Relaxed surfaces of SnFBr (Pna21)

Miller indices refer to the conventional cell with roughly a = 6.3 Å, b = 11.1 Å, c = 4.4 Å. A slab's termination, or an adsorbate's site, needn't be the most stable one. Unless it was free, the lattice is the bulk crystal's, which may come from another functional.

A (010) slab (4 Br, 4 F and 4 Sn atoms), relaxed in r2SCAN:
12
Lattice="4.4434 0 0 0 6.3185 0 0 0 22.846" pbc="T T F"
Br 1.02 0.661 7.118
Sn 3.403 4.469 7.789
F 0.989 3.775 8.382
F 3.211 2.557 8.897
Sn 1.173 1.85 9.493
Br 3.25 5.645 10.17
Br 3.25 2.486 12.676
Sn 1.173 5.009 13.353
F 3.211 5.716 13.949
F 0.989 0.616 14.464
Sn 3.403 1.31 15.057
Br 1.02 3.82 15.728

A (091) slab (36 Br, 36 F and 36 Sn atoms), relaxed in r2SCAN with the first 68 atoms held:
108
Lattice="6.3185 0 0 0 41.4832 0 0 0 29.6266" pbc="T T F"
F 0.613 12.082 11.789
F 2.546 32.824 11.789
Br 2.505 5.147 11.865
Sn 5.017 7.309 11.949
F 5.706 9.811 11.909
Br 0.654 25.889 11.865
Sn 4.461 28.051 11.949
F 3.772 30.552 11.909
Sn 1.858 34.939 11.855
Br 5.664 37.409 11.854
Br 2.505 0.864 13.046
F 0.613 7.799 12.97
Sn 1.302 9.913 13.036
Br 3.813 12.384 13.035
Br 0.654 21.605 13.046
F 2.546 28.54 12.97
Sn 1.858 30.655 13.036
Br 5.664 33.125 13.035
Sn 5.017 3.026 13.131
F 5.706 5.527 13.09
Sn 4.461 23.767 13.131
F 3.772 26.269 13.09
F 0.613 3.515 14.152
Sn 1.302 5.63 14.218
Br 3.813 8.1 14.216
Br 0.654 17.322 14.228
F 2.546 24.257 14.152
Sn 1.858 26.372 14.218
Br 5.664 28.842 14.216
Br 2.505 38.064 14.228
F 5.706 1.244 14.271
Sn 4.461 19.484 14.312
F 3.772 21.985 14.271
Sn 5.017 40.225 14.312
F 2.546 19.973 15.333
F 0.613 40.715 15.333
Sn 1.302 1.347 15.399
Br 3.813 3.817 15.398
Br 0.654 13.039 15.409
Sn 1.858 22.088 15.399
Br 5.664 24.559 15.398
Br 2.505 33.78 15.409
Sn 4.461 15.2 15.493
F 3.772 17.702 15.452
Sn 5.017 35.942 15.493
F 5.706 38.443 15.452
F 2.546 15.69 16.514
F 0.613 36.432 16.514
Br 0.654 8.755 16.59
F 3.772 13.418 16.634
Sn 1.858 17.805 16.58
Br 5.664 20.275 16.579
Br 2.505 29.497 16.59
F 5.706 34.16 16.634
Sn 1.302 38.546 16.58
Br 3.813 41.017 16.579
Sn 4.461 10.917 16.674
Sn 5.017 31.658 16.674
F 2.546 11.406 17.695
F 0.613 32.148 17.695
F 3.772 9.135 17.815
Sn 1.858 13.521 17.761
Br 5.664 15.992 17.76
Br 2.505 25.213 17.772
F 5.706 29.876 17.815
Sn 1.302 34.263 17.761
Br 3.813 36.733 17.76
Sn 5.017 27.375 17.856
Br 0.677 1.646 7.076
Sn 4.522 3.585 7.346
F 3.851 1.789 8.259
F 2.681 4.027 8.338
Br 0.711 38.666 8.278
Sn 4.44 40.86 8.397
Sn 1.832 2.317 9.408
F 2.582 41.249 9.401
Br 0.697 34.394 9.532
F 3.818 39.007 9.516
Br 5.756 4.344 9.556
Sn 4.428 36.666 9.616
Br 5.657 0.141 10.637
Sn 1.852 39.333 10.575
Br 2.487 9.398 10.723
Br 0.661 30.118 10.732
F 2.571 37.048 10.654
Sn 4.447 32.423 10.763
F 3.807 34.766 10.761
Sn 5.163 11.637 10.905
Sn 1.888 9.472 18.727
F 0.636 27.833 18.906
Sn 1.323 30.074 18.883
Br 5.739 11.613 18.993
Br 2.556 20.948 18.999
Sn 5.008 23.089 19.034
F 5.741 25.57 18.986
Br 3.802 32.39 18.955
F 0.668 23.56 20.08
Sn 1.323 25.866 20.054
Br 3.823 28.118 20.129
Br 2.662 16.681 20.173
Sn 4.985 18.616 20.195
F 5.77 21.321 20.175
Sn 1.305 21.699 21.223
F 5.896 17.028 21.335
F 0.738 19.295 21.336
Br 3.866 23.86 21.321
Sn 1.408 17.566 22.345
Br 3.878 19.436 22.531

A (130) slab (16 Br, 16 F and 16 Sn atoms), relaxed in r2SCAN:
48
Lattice="4.4434 0 0 0 21.9303 0 0 0 28.9699" pbc="T T F"
Br 1.045 18.493 7.113
Sn 0.921 7.479 8.544
F 3.252 7.779 9.288
Sn 1.126 17.612 9.512
F 3.235 18.384 9.71
Sn 3.455 20.64 9.735
Br 0.999 5.223 9.766
Br 3.193 11.094 9.767
F 0.991 19.664 10.128
Br 1.022 1.15 10.235
F 1.039 8.565 10.376
Sn 3.105 8.902 11.284
Sn 1.233 12.935 11.618
Br 3.254 20.574 12.399
F 3.23 13.162 12.508
F 3.202 2.104 12.617
Sn 3.399 4.323 12.689
F 0.978 3.407 12.811
Br 3.264 16.475 12.81
Sn 1.191 1.202 12.894
Br 1.064 10.67 13.015
F 1.008 13.99 13.539
Br 1.011 6.779 13.595
Sn 3.438 14.328 14.432
Sn 1.216 18.356 14.538
Br 3.233 3.974 15.375
F 3.23 18.693 15.431
Br 3.286 0.083 15.955
Sn 3.412 9.551 16.076
F 3.2 7.346 16.159
Br 1.042 16.208 16.16
Sn 1.178 6.431 16.281
F 0.98 8.649 16.353
F 1.008 19.521 16.462
Br 1.032 12.11 16.571
Sn 3.455 19.748 17.352
Sn 0.883 1.851 17.686
F 3.261 2.189 18.594
Br 3.243 9.604 18.735
F 3.213 13.019 18.842
Br 3.221 5.531 19.204
Sn 1.234 12.044 19.235
Br 0.971 21.59 19.203
F 1.013 14.299 19.26
Sn 3.348 15.071 19.458
F 1.03 2.974 19.682
Sn 3.143 3.274 20.426
Br 3.267 14.191 21.857

A (120) slab (12 Br, 12 F and 12 Sn atoms), relaxed in r2SCAN:
36
Lattice="4.4434 0 0 0 16.7727 0 0 0 26.3432" pbc="T T F"
F 0.392 12.338 7.387
Sn 3.119 13.369 7.366
Sn 0.286 5.418 7.745
Br 0.213 15.655 8.248
Br 0.326 2.96 8.512
F 2.615 5.564 8.522
Br 2.625 8.743 9.547
F 0.401 6.144 9.735
Br 2.66 12.816 9.946
Sn 2.508 6.352 10.691
F 2.567 16.144 10.784
Sn 0.097 15.205 10.933
F 0.345 0.625 11.182
Sn 2.358 1.564 11.224
Sn 0.184 10.266 11.634
Br 0.325 3.789 12.537
F 2.653 10.338 12.599
Br 0.37 7.752 12.677
F 0.431 10.974 13.745
Br 2.592 13.56 13.667
Br 2.547 0.75 13.806
Sn 2.406 11.046 14.71
Sn 0.136 2.975 15.119
F 2.567 3.914 15.161
Sn 2.319 6.107 15.41
F 0.345 5.168 15.559
Sn 0.286 14.959 15.652
Br 0.438 8.495 16.397
F 2.622 15.167 16.608
Br 0.403 12.568 16.797
Br 2.548 1.579 17.831
F 0.394 15.748 17.821
Br 2.435 5.657 18.095
Sn 2.508 15.894 18.598
Sn 0.897 7.942 18.977
F 2.613 8.974 18.956
